Relaxed structures: F-43m BAs(110) on Fm-3m HoN(100)

3 cells of BAs(110) on 4 of HoN(100), with [001] along [001]; the film is strained by +1.3% and −4.5% in the plane and +0.1% along its normal. The learned potential PET-MAD placed the film on the substrate, for up to three pairs of terminations. DFT then relaxed up to 6 Å on each side of the interface, with the rest of the substrate held and the rest of the film rigid, and the same atoms of each slab alone.

The interface (42 As, 42 B, 40 Ho and 40 N atoms), relaxed in r2SCAN+rVV10:
164
Lattice="3.4255 3.4255 0 -6.8509 6.8509 0 0 0 60.48" pbc="T T F"
Ho -1.713 5.136 6.719
Ho 1.712 5.136 6.719
Ho -5.138 8.562 6.719
Ho -1.713 8.562 6.719
N -0.004 3.423 6.761
N 3.421 3.423 6.761
N -3.43 6.848 6.761
N -0.004 6.848 6.761
N 1.709 1.713 9.096
Ho -3.423 3.425 9.114
Ho 0.002 3.425 9.114
N -1.717 5.138 9.096
N 1.709 5.138 9.096
Ho -6.849 6.851 9.114
Ho -3.423 6.851 9.114
N -1.717 8.564 9.096
N 0 0 11.583
Ho -1.713 1.713 11.583
Ho 1.713 1.713 11.583
N -3.425 3.425 11.583
N 0 3.425 11.583
Ho -5.138 5.138 11.583
Ho -1.713 5.138 11.583
N -3.425 6.851 11.583
Ho 0 0 14.005
N -1.713 1.713 14.005
N 1.713 1.713 14.005
Ho -3.425 3.425 14.005
Ho 0 3.425 14.005
N -5.138 5.138 14.005
N -1.713 5.138 14.005
Ho -3.425 6.851 14.005
N 0 0 16.427
Ho -1.713 1.713 16.427
Ho 1.713 1.713 16.427
N -3.425 3.425 16.427
N 0 3.425 16.427
Ho -5.138 5.138 16.427
Ho -1.713 5.138 16.427
N -3.425 6.851 16.427
Ho 0 0 18.85
N -1.713 1.713 18.85
N 1.713 1.713 18.85
Ho -3.425 3.425 18.85
Ho 0 3.425 18.85
N -5.138 5.138 18.85
N -1.713 5.138 18.85
Ho -3.425 6.851 18.85
N 0 0 21.272
Ho -1.713 1.713 21.272
Ho 1.713 1.713 21.272
N -3.425 3.425 21.272
N 0 3.425 21.272
Ho -5.138 5.138 21.272
Ho -1.713 5.138 21.272
N -3.425 6.851 21.272
Ho 0 0 23.694
N -1.713 1.713 23.694
N 1.713 1.713 23.694
Ho -3.425 3.425 23.694
Ho 0 3.425 23.694
N -5.138 5.138 23.694
N -1.713 5.138 23.694
Ho -3.425 6.851 23.694
Ho -1.706 1.718 26.114
N -3.417 3.438 26.132
N 0.001 3.422 26.118
Ho -5.132 5.141 26.126
Ho -1.71 5.139 26.116
N -3.427 6.848 26.147
N -6.835 6.858 26.139
Ho -5.134 8.564 26.119
N 1.739 1.751 28.426
N 1.687 5.113 28.399
N -1.672 5.158 28.422
N -1.737 8.532 28.421
Ho -3.419 3.423 28.52
Ho 0.014 3.438 28.475
Ho -6.846 6.854 28.522
Ho -3.415 6.853 28.5
As -2.792 4.994 31.39
As -5.106 7.323 31.396
As -0.461 2.785 31.466
B 1.419 2.367 31.912
B -0.895 4.665 31.907
B -3.223 6.88 31.886
B -1.286 1.967 33.248
As -2.159 7.941 33.233
As 2.452 3.402 33.256
B -3.578 4.266 33.257
As 0.146 5.699 33.251
B -5.833 6.522 33.256
As -0.435 2.816 34.931
As -2.726 5.101 34.937
As -4.998 7.375 34.936
B 1.575 2.537 34.952
B -0.713 4.826 34.952
B -2.991 7.108 34.96
B -1.273 1.977 36.633
As 2.422 3.388 36.632
B -3.557 4.261 36.633
As 0.139 5.672 36.632
B -5.84 6.545 36.633
As -2.145 7.956 36.632
B 1.581 2.548 38.325
As -0.432 2.817 38.324
B -0.702 4.832 38.325
As -2.716 5.101 38.324
B -2.986 7.116 38.325
As -4.999 7.385 38.324
B -1.273 1.977 40.016
As 2.422 3.388 40.016
B -3.557 4.261 40.016
As 0.139 5.672 40.016
B -5.84 6.545 40.016
As -2.145 7.956 40.016
B 1.581 2.548 41.708
As -0.432 2.817 41.708
B -0.702 4.832 41.708
As -2.716 5.101 41.708
B -2.986 7.116 41.708
As -4.999 7.385 41.708
B -1.273 1.977 43.4
As 2.422 3.388 43.4
B -3.557 4.261 43.4
As 0.139 5.672 43.4
B -5.84 6.545 43.4
As -2.145 7.956 43.4
B 1.581 2.548 45.092
As -0.432 2.817 45.092
B -0.702 4.832 45.092
As -2.716 5.101 45.092
B -2.986 7.116 45.092
As -4.999 7.385 45.092
B -1.273 1.977 46.784
As 2.422 3.388 46.784
B -3.557 4.261 46.784
As 0.139 5.672 46.784
B -5.84 6.545 46.784
As -2.145 7.956 46.784
B 1.581 2.548 48.476
As -0.432 2.817 48.476
B -0.702 4.832 48.476
As -2.716 5.101 48.476
B -2.986 7.116 48.476
As -4.999 7.385 48.476
B -1.275 1.975 50.149
B -3.559 4.258 50.149
B -5.842 6.542 50.149
As 2.419 3.386 50.167
As 0.136 5.67 50.167
As -2.148 7.954 50.167
B 1.58 2.546 51.871
As -0.418 2.833 51.853
B -0.704 4.83 51.871
As -2.702 5.117 51.853
B -2.987 7.113 51.871
As -4.985 7.4 51.853
B -1.476 1.778 53.16
B -3.759 4.061 53.16
B -6.043 6.345 53.16
As 2.361 3.33 53.712
As 0.078 5.614 53.712
As -2.206 7.898 53.712

The strained slab of F-43m BAs(110) alone (42 As and 42 B atoms), relaxed in r2SCAN+rVV10:
84
Lattice="3.4255 3.4255 0 -6.8509 6.8509 0 0 0 35.84" pbc="T T F"
As -0.478 2.754 6.758
As -2.762 5.037 6.758
As -5.046 7.321 6.758
B 1.392 2.34 7.311
B -0.892 4.623 7.311
B -3.176 6.907 7.311
B -1.255 1.977 8.609
As 2.458 3.405 8.618
B -3.538 4.26 8.61
As 0.174 5.689 8.618
B -5.822 6.544 8.609
As -2.11 7.972 8.617
B 1.597 2.544 10.322
As -0.413 2.818 10.3
B -0.686 4.827 10.322
As -2.696 5.101 10.301
B -2.97 7.111 10.322
As -4.98 7.385 10.3
B -1.25 1.979 11.999
As 2.445 3.39 11.999
B -3.534 4.263 11.999
As 0.161 5.674 11.999
B -5.818 6.547 11.999
As -2.122 7.957 11.999
B 1.604 2.55 13.691
As -0.409 2.819 13.691
B -0.679 4.834 13.691
As -2.693 5.103 13.691
B -2.963 7.118 13.691
As -4.977 7.387 13.691
B -1.25 1.979 15.383
As 2.445 3.39 15.383
B -3.534 4.263 15.383
As 0.161 5.674 15.383
B -5.818 6.547 15.383
As -2.122 7.957 15.383
B 1.604 2.55 17.075
As -0.409 2.819 17.075
B -0.679 4.834 17.075
As -2.693 5.103 17.075
B -2.963 7.118 17.075
As -4.977 7.387 17.075
B -1.25 1.979 18.767
As 2.445 3.39 18.767
B -3.534 4.263 18.767
As 0.161 5.674 18.767
B -5.818 6.547 18.767
As -2.122 7.957 18.767
B 1.604 2.55 20.459
As -0.409 2.819 20.458
B -0.679 4.834 20.459
As -2.693 5.103 20.458
B -2.963 7.118 20.459
As -4.977 7.387 20.458
B -1.25 1.979 22.151
As 2.445 3.39 22.15
B -3.534 4.263 22.151
As 0.161 5.674 22.15
B -5.818 6.547 22.151
As -2.122 7.957 22.15
B 1.604 2.55 23.843
As -0.409 2.819 23.842
B -0.679 4.834 23.843
As -2.693 5.103 23.842
B -2.963 7.118 23.843
As -4.977 7.387 23.842
B -1.252 1.977 25.516
As 2.442 3.388 25.533
B -3.536 4.26 25.516
As 0.158 5.672 25.533
B -5.82 6.544 25.516
As -2.125 7.956 25.533
B 1.602 2.548 27.238
As -0.396 2.835 27.22
B -0.681 4.831 27.238
As -2.679 5.119 27.22
B -2.965 7.115 27.238
As -4.963 7.402 27.22
B -1.453 1.78 28.526
B -3.736 4.063 28.526
B -6.02 6.347 28.526
As 2.384 3.332 29.078
As 0.1 5.616 29.078
As -2.184 7.9 29.078
